Relaxed crystal structures

MnIr8 (I4/mmm), relaxed in r2SCAN:
{"group": "I4/mmm", "cell": {"a": 8.134, "c": 3.831}, "sites": [["Mn", "2a", 0, 0, 0], ["Ir", "8h", 0.3346, 0.3346, 0], ["Ir", "8i", 0.3329, 0, 0]]}

Fe9Co7 (Pm-3m), relaxed in PBEsol:
{"group": "Pm-3m", "cell": {"a": 5.603}, "sites": [["Fe", "1a", 0, 0, 0], ["Fe", "8g", 0.25, 0.25, 0.25], ["Co", "1b", 0.5, 0.5, 0.5], ["Co", "3c", 0, 0.5, 0.5], ["Co", "3d", 0.5, 0, 0]]}

Fe3Ni6Ga (P21/m), relaxed in r2SCAN:
{"group": "P2_1/m", "cell": {"a": 7.857, "b": 3.57, "c": 7.989, "beta": 91.13}, "sites": [["Fe", "2e", 0.0545, 0.25, 0.401], ["Fe", "2e", 0.2491, 0.25, -0.0002], ["Fe", "2e", 0.8481, 0.25, 0.7943], ["Ni", "2e", 0.1446, 0.25, 0.7032], ["Ni", "2e", 0.3566, 0.25, 0.3016], ["Ni", "2e", 0.5507, 0.25, 0.9028], ["Ni", "2e", 0.6571, 0.25, 0.1884], ["Ni", "2e", 0.747, 0.25, 0.4936], ["Ni", "2e", 0.9513, 0.25, 0.0997], ["Ga", "2e", 0.4421, 0.25, 0.6152]]}

Fe3Ni6Ga (Cmmm), relaxed in r2SCAN:
{"group": "Cmmm", "cell": {"a": 5.034, "b": 6.953, "c": 12.777}, "sites": [["Fe", "2a", 0, 0, 0], ["Fe", "2b", 0.5, 0, 0], ["Fe", "4k", 0, 0, 0.4019], ["Fe", "4l", 0, 0.5, 0.3971], ["Ga", "4k", 0, 0, 0.2012], ["Ni", "4l", 0, 0.5, 0.2], ["Ni", "8m", 0.25, 0.25, 0.1001], ["Ni", "8m", 0.25, 0.25, 0.3007], ["Ni", "4f", 0.25, 0.25, 0.5]]}

Mn3Zn11 (Immm), relaxed in r2SCAN:
{"group": "Immm", "cell": {"a": 2.752, "b": 11.684, "c": 12.768}, "sites": [["Mn", "2a", 0, 0, 0], ["Mn", "4i", 0, 0, 0.3211], ["Zn", "2d", 0.5, 0, 0.5], ["Zn", "4h", 0, 0.2827, 0.5], ["Zn", "8l", 0, 0.3062, 0.1518], ["Zn", "8l", 0, 0.3945, 0.335]]}

Mn3Zn11 (Cmmm), relaxed in r2SCAN:
{"group": "Cmmm", "cell": {"a": 26.759, "b": 3.817, "c": 3.801}, "sites": [["Mn", "2a", 0, 0, 0], ["Mn", "4g", 0.1421, 0, 0], ["Zn", "2c", 0.5, 0, 0.5], ["Zn", "4g", 0.2849, 0, 0], ["Zn", "4g", 0.4292, 0, 0], ["Zn", "4h", 0.0715, 0, 0.5], ["Zn", "4h", 0.2134, 0, 0.5], ["Zn", "4h", 0.3566, 0, 0.5]]}

Mn2B3 (Cmcm), no spin, relaxed in r2SCAN:
{"group": "Cmcm", "cell": {"a": 2.8, "b": 17.709, "c": 3.01}, "sites": [["Mn", "4c", 0, 0.0728, 0.25], ["Mn", "4c", 0, 0.799, 0.25], ["B", "4c", 0, 0.3802, 0.25], ["B", "4c", 0, 0.4765, 0.25], ["B", "4c", 0, 0.6765, 0.25]]}
